Relaxed structures from a DFT study of a Ge vacancy near the interface of pseudomorphic Si0.5Ge0.5 on Si(001)

They can include metastable forms and reference structures, such as a clean host or a free molecule. Learned potentials proposed many of the starting structures, and made any amorphous part.

A periodic cell (Ge59Si180), relaxed in HSE06:
239
Lattice="12.174 0 0 0 12.174 0 0 0 33.1968" pbc="T T T"
Ge 7.911 0.594 0.692
Si 11.594 1.818 0.68
Si 3.045 3.022 0.736
Si 6.672 4.266 0.674
Ge 10.343 5.471 0.672
Ge 1.832 6.671 0.717
Si 5.465 7.967 0.685
Ge 9.116 9.163 0.705
Ge 0.63 10.31 0.704
Si 4.269 11.574 0.725
Ge 0.029 0.02 2.118
Si 3.654 1.205 2.114
Ge 7.251 2.45 2.108
Ge 10.998 3.628 2.106
Si 2.413 4.818 2.113
Ge 6.075 6.114 2.053
Ge 9.787 7.319 2.136
Si 1.232 8.497 2.13
Si 4.896 9.765 2.091
Si 8.478 10.961 2.131
Si 1.87 0.61 3.522
Si 5.447 1.784 3.515
Ge 9.125 3.043 3.526
Si 0.631 4.258 3.524
Ge 4.229 5.482 3.498
Ge 7.896 6.735 3.534
Si 11.64 7.878 3.522
Ge 3.066 9.154 3.51
Si 6.678 10.361 3.511
Ge 10.318 11.557 3.512
Ge 1.228 2.426 4.946
Ge 4.865 3.619 4.927
Si 0.034 6.067 4.891
Si 3.664 7.317 4.906
Si 7.281 8.57 4.907
Ge 10.996 9.7 4.91
Si 2.474 11.001 4.916
Si 6.069 12.162 4.901
Ge 9.717 1.21 4.997
Ge 8.496 4.877 4.97
Si 7.832 0.608 6.324
Si 6.675 4.224 6.348
Ge 10.401 5.48 6.346
Ge 1.861 6.67 6.308
Ge 5.481 7.912 6.319
Ge 9.121 9.101 6.327
Ge 0.65 10.408 6.34
Si 4.267 11.591 6.3
Si 11.575 1.813 6.372
Si 3.054 3.051 6.356
Si 7.223 2.406 7.693
Si 10.995 3.624 7.718
Si 2.51 4.858 7.72
Ge 4.854 9.782 7.746
Ge 8.547 10.998 7.737
Si 0.01 0.033 7.778
Ge 3.651 1.219 7.76
Ge 6.099 6.046 7.776
Si 9.726 7.288 7.754
Ge 1.209 8.514 7.756
Ge 9.094 2.995 9.023
Ge 0.677 4.256 9.099
Si 7.953 6.686 9.135
Si 10.393 11.55 9.142
Si 1.8 0.632 9.164
Si 5.475 1.869 9.17
Si 4.26 5.441 9.176
Ge 11.518 7.899 9.196
Ge 3.022 9.154 9.222
Ge 6.717 10.373 9.193
Ge 9.764 1.214 10.53
Ge 8.554 4.831 10.504
Si 0.024 6.034 10.543
Ge 6.139 0.087 10.616
Si 1.25 2.453 10.551
Si 4.837 3.642 10.578
Ge 3.636 7.245 10.618
Ge 7.323 8.469 10.588
Si 10.914 9.758 10.568
Si 2.396 11.034 10.555
Ge 11.476 2.246 11.946
Ge 10.53 5.023 11.939
Si 8.014 0.606 12.03
Si 3.007 3.087 11.976
Ge 6.721 4.184 11.971
Si 1.751 6.653 11.986
Si 5.484 7.859 11.989
Si 9.177 9.042 11.977
Ge 0.532 10.528 11.951
Ge 4.224 11.634 11.969
Ge 9.745 7.064 13.336
Ge 1.153 8.561 13.332
Ge 4.887 9.73 13.34
Si 12.107 0.26 13.366
Si 3.721 1.325 13.362
Si 7.639 2.489 13.417
Si 2.134 4.789 13.403
Ge 5.98 6.014 13.423
Si 8.62 10.913 13.354
Ge 1.852 0.691 14.738
Ge 5.64 1.894 14.757
Si 9.574 3.219 14.809
Si 0.133 4.126 14.771
Si 4.051 5.398 14.779
Si 7.881 6.595 14.787
Ge 11.502 7.912 14.8
Ge 3.036 9.085 14.778
Ge 6.757 10.377 14.758
Si 10.386 11.608 14.751
Si 6.111 0.021 16.175
Ge 9.759 1.253 16.179
Ge 1.161 2.495 16.207
Si 4.858 3.677 16.163
Si 8.557 4.847 16.189
Ge 12.136 6.038 16.208
Si 3.621 7.238 16.175
Ge 7.327 8.475 16.164
Si 10.94 9.795 16.162
Ge 2.427 10.975 16.174
Si 6.693 4.264 17.524
Si 5.448 7.88 17.532
Si 4.289 11.586 17.543
Si 7.895 0.63 17.561
Si 11.566 1.796 17.639
Si 3.063 3.068 17.557
Si 10.297 5.499 17.623
Si 1.832 6.671 17.574
Si 9.151 9.157 17.557
Si 0.578 10.346 17.558
Si 3.647 1.222 18.908
Si 7.282 2.45 18.914
Si 10.937 3.653 18.946
Si 2.45 4.867 18.941
Si 6.095 6.085 18.908
Si 9.736 7.343 18.949
Si 1.203 8.515 18.907
Si 4.866 9.732 18.886
Si 8.516 10.972 18.914
Si 12.172 12.146 18.963
Si 1.835 0.601 20.287
Si 5.465 1.834 20.279
Si 9.108 3.047 20.291
Si 0.607 4.258 20.286
Si 4.277 5.48 20.288
Si 7.903 6.715 20.284
Si 11.571 7.918 20.297
Si 3.039 9.133 20.258
Si 6.686 10.345 20.263
Si 10.332 11.56 20.299
Si 9.725 1.219 21.647
Si 1.216 2.43 21.641
Si 4.869 3.655 21.649
Si 8.513 4.882 21.641
Si 0.003 6.086 21.647
Si 3.654 7.313 21.631
Si 7.293 8.533 21.645
Si 2.44 10.95 21.64
Si 6.079 12.172 21.628
Si 10.951 9.739 21.655
Si 7.901 0.604 23
Si 11.559 1.827 22.999
Si 3.039 3.046 23.002
Si 6.694 4.265 23.006
Si 10.345 5.48 23
Si 1.831 6.7 22.998
Si 5.471 7.921 23.002
Si 9.123 9.128 23.006
Si 0.608 10.352 23.002
Si 4.261 11.563 22.999
Si 12.171 0.004 24.361
Si 3.65 1.218 24.356
Si 7.302 2.434 24.36
Si 10.954 3.654 24.359
Si 2.434 4.873 24.36
Si 6.082 6.091 24.361
Si 9.735 7.302 24.364
Si 1.215 8.524 24.359
Si 4.867 9.742 24.364
Si 8.516 10.956 24.363
Si 1.824 0.615 25.717
Si 5.476 1.826 25.717
Si 9.13 3.04 25.719
Si 0.606 4.267 25.718
Si 4.259 5.478 25.72
Si 7.91 6.693 25.723
Si 11.563 7.916 25.72
Si 3.04 9.133 25.719
Si 6.693 10.346 25.723
Si 10.344 11.566 25.72
Si 6.085 0 27.077
Si 9.739 1.217 27.083
Si 1.218 2.442 27.077
Si 4.87 3.651 27.078
Si 8.52 4.864 27.081
Si 12.171 6.091 27.082
Si 3.647 7.305 27.076
Si 7.302 8.519 27.081
Si 10.953 9.742 27.081
Si 2.433 10.962 27.074
Si 7.909 0.608 28.438
Si 11.57 1.829 28.438
Si 3.045 3.048 28.438
Si 6.695 4.254 28.442
Si 10.346 5.476 28.44
Si 1.825 6.701 28.441
Si 5.473 7.906 28.433
Si 9.126 9.132 28.441
Si 0.61 10.354 28.433
Si 4.258 11.567 28.434
Si 0.013 0.005 29.798
Si 3.651 1.219 29.796
Si 7.3 2.427 29.806
Si 10.961 3.651 29.801
Si 2.439 4.875 29.798
Si 6.079 6.08 29.796
Si 9.73 7.302 29.797
Si 1.217 8.533 29.795
Si 4.868 9.735 29.784
Si 8.52 10.961 29.8
Si 11.56 7.919 31.143
Si 6.684 10.348 31.148
Si 10.358 11.573 31.147
Si 1.838 0.607 31.17
Si 5.466 1.828 31.165
Si 9.133 3.035 31.157
Si 0.621 4.254 31.156
Si 4.26 5.479 31.17
Si 7.899 6.694 31.156
Si 3.05 9.134 31.154
Si 9.772 1.22 32.518
Si 1.239 2.436 32.533
Si 4.846 3.647 32.538
Si 8.485 4.853 32.503
Si 0.005 6.092 32.484
Si 3.669 7.319 32.518
Si 7.279 8.523 32.508
Si 10.957 9.746 32.496
Si 2.475 10.958 32.526
Si 6.057 12.164 32.511

A periodic cell (Ge59Si180, charge -1, net moment 1 μB), relaxed in HSE06:
239
Lattice="12.174 0 0 0 12.174 0 0 0 33.1968" pbc="T T T"
Ge 7.91 0.597 0.696
Si 11.593 1.82 0.681
Si 3.046 3.023 0.739
Si 6.673 4.267 0.677
Ge 10.344 5.471 0.674
Ge 1.834 6.671 0.721
Si 5.466 7.968 0.69
Ge 9.117 9.162 0.707
Ge 0.63 10.312 0.707
Si 4.269 11.574 0.73
Ge 0.028 0.023 2.121
Si 3.655 1.207 2.118
Ge 7.25 2.453 2.116
Ge 10.999 3.628 2.11
Si 2.416 4.818 2.12
Ge 6.075 6.114 2.059
Ge 9.788 7.318 2.14
Si 1.232 8.497 2.133
Si 4.896 9.766 2.098
Si 8.481 10.962 2.133
Si 1.87 0.615 3.525
Si 5.446 1.788 3.526
Ge 9.126 3.044 3.534
Si 0.632 4.259 3.53
Ge 4.232 5.48 3.51
Ge 7.898 6.734 3.54
Si 11.642 7.878 3.527
Ge 3.065 9.152 3.516
Si 6.682 10.364 3.515
Ge 10.318 11.559 3.517
Ge 4.866 3.619 4.949
Si 0.034 6.066 4.899
Si 3.658 7.313 4.916
Si 7.284 8.571 4.909
Ge 10.998 9.701 4.913
Si 2.474 11.004 4.917
Si 6.079 12.167 4.909
Ge 9.721 1.212 5.006
Ge 1.229 2.428 4.954
Ge 8.499 4.877 4.979
Si 7.84 0.617 6.341
Ge 1.857 6.663 6.326
Ge 5.481 7.91 6.319
Ge 9.122 9.103 6.33
Ge 0.653 10.411 6.343
Si 4.272 11.594 6.296
Si 11.578 1.817 6.384
Si 3.047 3.054 6.375
Si 6.684 4.222 6.367
Ge 10.403 5.479 6.359
Si 7.253 2.416 7.726
Si 10.997 3.624 7.737
Ge 4.855 9.784 7.74
Ge 8.557 11 7.744
Si 0.015 0.033 7.784
Ge 3.661 1.214 7.762
Si 2.483 4.849 7.755
Ge 6.096 6.051 7.781
Si 9.722 7.291 7.758
Ge 1.201 8.517 7.761
Ge 9.12 3.011 9.079
Si 7.947 6.691 9.14
Si 1.814 0.623 9.165
Si 5.482 1.874 9.173
Ge 0.652 4.241 9.156
Si 4.257 5.437 9.179
Ge 11.517 7.891 9.202
Ge 3.028 9.146 9.217
Ge 6.714 10.382 9.189
Si 10.398 11.563 9.153
Ge 8.59 4.881 10.537
Ge 6.149 0.095 10.618
Ge 9.823 1.221 10.57
Si 1.236 2.403 10.576
Si 4.841 3.643 10.584
Si 12.14 6.035 10.578
Ge 3.63 7.238 10.62
Ge 7.318 8.485 10.585
Si 10.916 9.759 10.561
Si 2.404 11.018 10.553
Si 8.025 0.644 12.025
Si 3.009 3.063 11.968
Ge 6.729 4.212 11.961
Si 1.743 6.617 11.976
Si 5.48 7.863 11.984
Si 9.152 9.119 11.976
Ge 0.559 10.449 11.953
Ge 4.231 11.63 11.964
Ge 11.535 2.171 12.066
Ge 10.496 5.105 12.074
Si 12.149 0.156 13.342
Ge 9.702 7.171 13.308
Ge 1.163 8.507 13.332
Ge 4.886 9.729 13.34
Si 3.73 1.315 13.362
Si 7.652 2.521 13.404
Si 2.119 4.757 13.387
Ge 5.973 6.023 13.423
Si 8.61 10.964 13.354
Ge 1.86 0.662 14.732
Ge 5.655 1.901 14.744
Si 0.077 4.087 14.71
Si 10.403 11.599 14.747
Si 9.611 3.246 14.775
Si 4.037 5.39 14.764
Si 7.878 6.627 14.777
Ge 11.484 7.917 14.794
Ge 3.037 9.072 14.774
Ge 6.756 10.386 14.755
Ge 9.771 1.266 16.15
Si 4.856 3.676 16.15
Si 6.113 0.028 16.17
Ge 1.15 2.489 16.172
Si 8.562 4.859 16.162
Ge 12.118 6.012 16.165
Si 3.617 7.227 16.169
Ge 7.315 8.483 16.167
Si 10.941 9.794 16.164
Ge 2.437 10.963 16.176
Si 7.909 0.632 17.541
Si 3.052 3.061 17.532
Si 6.698 4.27 17.501
Si 1.81 6.66 17.546
Si 5.439 7.88 17.53
Si 4.295 11.583 17.541
Si 11.569 1.794 17.624
Si 10.294 5.498 17.608
Si 9.15 9.155 17.554
Si 0.579 10.347 17.556
Si 3.643 1.224 18.895
Si 7.286 2.452 18.894
Si 10.937 3.651 18.932
Si 2.442 4.862 18.919
Si 6.095 6.082 18.896
Si 9.735 7.338 18.941
Si 1.199 8.506 18.893
Si 4.864 9.73 18.886
Si 8.518 10.974 18.904
Si 12.172 12.149 18.956
Si 3.032 9.13 20.249
Si 1.834 0.602 20.28
Si 5.466 1.836 20.262
Si 9.108 3.046 20.279
Si 0.605 4.257 20.274
Si 4.271 5.477 20.27
Si 7.902 6.712 20.276
Si 11.569 7.915 20.289
Si 6.689 10.344 20.256
Si 10.332 11.56 20.292
Si 6.077 0 21.616
Si 9.723 1.22 21.639
Si 1.214 2.432 21.634
Si 4.867 3.654 21.636
Si 8.513 4.879 21.633
Si 0.003 6.084 21.639
Si 3.652 7.309 21.62
Si 7.294 8.531 21.637
Si 10.95 9.738 21.648
Si 2.436 10.948 21.632
Si 7.899 0.604 22.992
Si 11.558 1.827 22.992
Si 3.039 3.045 22.993
Si 6.692 4.264 22.996
Si 10.344 5.478 22.993
Si 1.83 6.699 22.991
Si 5.47 7.919 22.993
Si 9.123 9.126 23.001
Si 0.607 10.352 22.996
Si 4.26 11.563 22.989
Si 3.649 1.217 24.349
Si 12.169 0.004 24.356
Si 7.3 2.434 24.353
Si 10.953 3.653 24.354
Si 2.434 4.872 24.353
Si 6.081 6.09 24.354
Si 9.735 7.301 24.358
Si 1.215 8.523 24.353
Si 4.867 9.742 24.356
Si 8.515 10.956 24.356
Si 1.824 0.615 25.712
Si 5.474 1.825 25.711
Si 9.128 3.04 25.714
Si 0.606 4.267 25.713
Si 4.258 5.478 25.715
Si 7.91 6.692 25.717
Si 11.563 7.915 25.716
Si 3.04 9.133 25.713
Si 6.692 10.345 25.717
Si 10.342 11.566 25.716
Si 6.084 0 27.073
Si 9.738 1.217 27.08
Si 1.218 2.442 27.073
Si 4.87 3.65 27.075
Si 8.519 4.864 27.077
Si 12.172 6.091 27.079
Si 3.647 7.305 27.072
Si 7.302 8.519 27.077
Si 10.953 9.741 27.078
Si 2.433 10.962 27.07
Si 7.907 0.608 28.435
Si 11.569 1.829 28.436
Si 3.044 3.048 28.436
Si 6.695 4.254 28.439
Si 10.346 5.476 28.438
Si 1.825 6.701 28.438
Si 5.473 7.906 28.43
Si 9.125 9.132 28.439
Si 0.61 10.355 28.431
Si 4.258 11.567 28.432
Si 0.013 0.006 29.797
Si 3.65 1.219 29.795
Si 7.299 2.427 29.805
Si 10.961 3.651 29.8
Si 2.44 4.875 29.797
Si 6.08 6.08 29.795
Si 9.73 7.302 29.797
Si 1.218 8.533 29.794
Si 4.868 9.735 29.783
Si 8.519 10.961 29.8
Si 11.561 7.919 31.143
Si 6.684 10.348 31.149
Si 10.357 11.574 31.147
Si 1.838 0.607 31.17
Si 5.465 1.828 31.166
Si 9.132 3.036 31.156
Si 0.621 4.255 31.156
Si 4.261 5.479 31.17
Si 7.899 6.694 31.157
Si 3.05 9.134 31.155
Si 9.771 1.221 32.519
Si 1.24 2.436 32.534
Si 4.846 3.647 32.539
Si 8.486 4.853 32.504
Si 0.007 6.092 32.486
Si 3.67 7.32 32.521
Si 7.279 8.523 32.51
Si 10.957 9.747 32.497
Si 2.476 10.959 32.528
Si 6.057 12.164 32.513

A periodic cell (Ge59Si180, charge -2), relaxed in HSE06:
239
Lattice="12.174 0 0 0 12.174 0 0 0 33.1968" pbc="T T T"
Ge 7.92 0.602 0.705
Si 11.604 1.823 0.688
Si 3.059 3.028 0.748
Si 6.686 4.277 0.687
Ge 10.357 5.476 0.682
Ge 1.848 6.674 0.733
Si 5.479 7.975 0.704
Ge 9.13 9.167 0.717
Ge 0.643 10.313 0.718
Si 4.281 11.58 0.742
Ge 0.044 0.029 2.13
Si 3.676 1.217 2.132
Ge 7.269 2.464 2.127
Ge 11.018 3.635 2.119
Si 2.439 4.823 2.136
Ge 6.098 6.125 2.077
Si 4.915 9.775 2.117
Si 8.499 10.97 2.144
Ge 9.807 7.324 2.151
Si 1.254 8.502 2.15
Si 1.887 0.626 3.534
Si 5.468 1.802 3.545
Ge 9.148 3.052 3.546
Si 0.652 4.266 3.544
Ge 4.258 5.484 3.531
Si 11.661 7.886 3.543
Ge 3.088 9.155 3.541
Si 6.704 10.377 3.534
Ge 10.337 11.565 3.532
Ge 7.924 6.748 3.562
Si 6.115 0.014 4.929
Si 0.058 6.075 4.916
Si 3.692 7.315 4.945
Si 7.317 8.591 4.934
Ge 11.02 9.71 4.933
Si 2.496 11.021 4.927
Ge 9.752 1.224 5.021
Ge 1.253 2.438 4.972
Ge 4.898 3.629 4.982
Ge 8.529 4.886 4.997
Ge 1.881 6.668 6.347
Ge 5.526 7.908 6.347
Si 4.299 11.613 6.298
Si 7.882 0.636 6.371
Si 11.604 1.833 6.408
Si 3.069 3.066 6.399
Si 6.729 4.228 6.4
Ge 10.43 5.488 6.382
Ge 9.15 9.127 6.371
Ge 0.674 10.433 6.358
Ge 4.889 9.802 7.733
Si 0.04 0.053 7.812
Ge 3.697 1.224 7.777
Si 7.32 2.433 7.774
Si 11.031 3.64 7.77
Si 2.498 4.855 7.789
Ge 6.157 6.052 7.826
Si 9.747 7.297 7.784
Ge 1.233 8.538 7.766
Ge 8.607 11.037 7.794
Si 1.85 0.629 9.18
Si 5.528 1.879 9.179
Ge 9.187 3.041 9.161
Ge 0.667 4.25 9.21
Si 4.293 5.445 9.189
Si 8.015 6.674 9.217
Ge 11.546 7.921 9.199
Ge 3.069 9.164 9.208
Ge 6.738 10.395 9.191
Si 10.44 11.627 9.232
Ge 6.176 0.099 10.627
Si 1.297 2.399 10.608
Si 4.9 3.65 10.579
Si 0.022 6.098 10.592
Ge 3.68 7.265 10.607
Ge 7.341 8.505 10.592
Si 10.94 9.774 10.572
Si 2.433 11.013 10.56
Ge 9.895 1.291 10.706
Ge 8.691 4.884 10.677
Si 3.082 3.072 11.959
Ge 6.749 4.226 11.994
Si 1.825 6.616 11.961
Si 5.508 7.876 11.988
Si 9.146 9.195 11.978
Ge 0.606 10.375 11.957
Ge 4.253 11.63 11.973
Si 8.023 0.674 12.059
Ge 11.733 2.068 12.237
Ge 10.611 5.344 12.223
Si 2.107 4.73 13.336
Ge 9.676 7.315 13.345
Ge 1.178 8.456 13.342
Ge 4.888 9.725 13.348
Si 0.036 0.017 13.381
Si 3.707 1.296 13.371
Si 7.568 2.509 13.449
Ge 5.963 6.034 13.434
Si 8.597 10.997 13.376
Si 11.895 3.969 14.091
Si 4.006 5.372 14.733
Ge 1.862 0.64 14.771
Ge 5.595 1.879 14.764
Si 9.478 3.2 14.794
Si 7.865 6.635 14.782
Ge 11.494 7.923 14.832
Ge 3.037 9.056 14.78
Ge 6.745 10.384 14.768
Si 10.398 11.588 14.764
Ge 1.006 2.594 15.965
Ge 12.061 5.834 15.957
Si 4.792 3.664 16.145
Si 6.079 0.012 16.186
Ge 9.726 1.246 16.163
Si 8.5 4.844 16.166
Si 3.582 7.192 16.159
Ge 7.286 8.474 16.179
Si 10.928 9.794 16.181
Ge 2.434 10.937 16.19
Si 2.926 3.043 17.438
Si 1.709 6.596 17.443
Si 7.879 0.604 17.549
Si 6.637 4.262 17.494
Si 10.292 5.473 17.544
Si 5.399 7.862 17.527
Si 11.569 1.807 17.564
Si 9.131 9.137 17.557
Si 0.563 10.342 17.563
Si 4.272 11.563 17.558
Si 3.586 1.238 18.849
Si 1.163 8.454 18.841
Si 7.254 2.443 18.88
Si 10.911 3.638 18.895
Si 2.39 4.844 18.862
Si 6.057 6.068 18.895
Si 9.723 7.299 18.908
Si 4.838 9.708 18.892
Si 8.491 10.953 18.909
Si 12.15 12.165 18.928
Si 5.42 1.831 20.229
Si 0.573 4.246 20.246
Si 4.217 5.459 20.238
Si 2.99 9.096 20.221
Si 1.808 0.598 20.263
Si 9.088 3.037 20.254
Si 7.885 6.693 20.254
Si 11.545 7.896 20.265
Si 6.664 10.322 20.259
Si 10.317 11.557 20.273
Si 9.701 1.214 21.622
Si 1.19 2.428 21.617
Si 4.835 3.646 21.613
Si 8.494 4.865 21.617
Si 12.155 6.07 21.622
Si 3.622 7.29 21.603
Si 7.28 8.508 21.628
Si 10.934 9.727 21.624
Si 2.408 10.93 21.603
Si 6.044 12.17 21.594
Si 7.873 0.598 22.971
Si 11.537 1.821 22.979
Si 3.016 3.037 22.98
Si 6.667 4.255 22.976
Si 10.325 5.469 22.981
Si 1.806 6.687 22.981
Si 5.448 7.901 22.976
Si 9.11 9.117 22.987
Si 0.587 10.342 22.981
Si 4.233 11.548 22.968
Si 3.631 1.206 24.334
Si 7.282 2.428 24.338
Si 10.939 3.647 24.346
Si 2.419 4.864 24.346
Si 6.066 6.08 24.343
Si 9.724 7.294 24.349
Si 1.201 8.516 24.343
Si 4.852 9.73 24.339
Si 8.499 10.95 24.339
Si 12.154 12.171 24.342
Si 1.809 0.608 25.703
Si 5.459 1.817 25.699
Si 9.113 3.034 25.704
Si 0.593 4.261 25.708
Si 4.246 5.471 25.709
Si 7.897 6.686 25.707
Si 11.552 7.91 25.71
Si 3.028 9.127 25.704
Si 6.679 10.337 25.704
Si 10.328 11.561 25.704
Si 9.73 1.214 27.073
Si 1.211 2.437 27.069
Si 4.863 3.644 27.068
Si 8.512 4.861 27.072
Si 12.166 6.087 27.076
Si 3.642 7.301 27.066
Si 7.295 8.515 27.069
Si 10.945 9.739 27.071
Si 2.426 10.958 27.064
Si 6.077 12.168 27.064
Si 7.902 0.604 28.431
Si 11.563 1.826 28.433
Si 3.04 3.045 28.434
Si 6.689 4.25 28.436
Si 10.341 5.474 28.435
Si 1.822 6.699 28.437
Si 5.469 7.904 28.427
Si 9.12 9.129 28.436
Si 0.605 10.353 28.428
Si 4.253 11.565 28.429
Si 0.014 0.006 29.797
Si 3.652 1.219 29.796
Si 7.3 2.426 29.804
Si 10.962 3.651 29.8
Si 2.443 4.875 29.798
Si 6.081 6.08 29.794
Si 9.732 7.302 29.797
Si 1.22 8.534 29.796
Si 4.87 9.735 29.784
Si 8.52 10.96 29.8
Si 11.566 7.919 31.147
Si 1.842 0.608 31.174
Si 5.469 1.83 31.17
Si 9.135 3.037 31.158
Si 0.625 4.256 31.159
Si 4.265 5.482 31.174
Si 7.902 6.696 31.159
Si 3.054 9.136 31.16
Si 6.687 10.35 31.153
Si 10.361 11.574 31.15
Si 9.779 1.224 32.523
Si 1.25 2.439 32.54
Si 4.858 3.654 32.547
Si 8.496 4.857 32.509
Si 0.019 6.095 32.493
Si 3.681 7.325 32.53
Si 7.289 8.527 32.517
Si 10.969 9.749 32.504
Si 2.486 10.962 32.537
Si 6.066 12.167 32.52
